Relaxed structures: ErSb on AlGaSb2(001)

The contact is strained to fit the semiconductor's face, in one or more orientations, and the learned potential PET-MAD chose the terminations. DFT then relaxed each cell, with the semiconductor's middle held.

A periodic cell with two interfaces (Al8Er8Ga8Sb24), relaxed in r2SCAN:
48
Lattice="4.3582 4.3582 0 -4.3582 4.3582 0 -4.3515 -0.0121 36.9798" pbc="T T T"
Al -2.179 2.179 0.772
Al -2.179 6.537 0.772
Sb 0 2.179 2.316
Sb 0 6.537 2.316
Ga -4.358 4.358 3.848
Ga 0 4.358 3.848
Sb -2.179 4.358 5.38
Sb 2.179 4.358 5.38
Al -2.178 2.179 6.927
Al -2.178 6.537 6.927
Sb 0.001 2.412 8.487
Sb 0.001 6.302 8.486
Ga -4.355 4.357 9.438
Sb -2.241 4.356 11.525
Sb 2.248 4.357 11.524
Er 0.004 2.241 11.593
Er 0.003 6.472 11.593
Sb 0.006 2.209 14.662
Er -2.201 4.355 14.662
Er 2.212 4.356 14.66
Sb 0.005 6.501 14.662
Er 0.007 2.2 17.748
Sb -2.205 4.353 17.745
Sb 2.218 4.354 17.744
Er 0.006 6.506 17.746
Er -6.465 4.353 20.81
Er -2.236 4.351 20.811
Sb -4.351 2.106 20.881
Sb -4.35 6.596 20.881
Ga 0.008 4.351 22.96
Sb -6.292 4.35 23.907
Sb -2.408 4.35 23.909
Al -2.17 2.171 25.463
Al -2.17 6.53 25.463
Sb -4.349 2.159 27.006
Sb -4.349 6.537 27.007
Ga -4.349 4.348 28.523
Ga 0.009 4.348 28.546
Sb -6.524 4.346 30.061
Sb -2.176 4.346 30.061
Al -2.172 2.167 31.6
Al -2.172 6.525 31.6
Sb -4.352 2.167 33.144
Sb -4.352 6.525 33.144
Ga -4.352 4.346 34.676
Ga 0.007 4.346 34.676
Sb -6.531 4.346 36.208
Sb -2.172 4.346 36.208
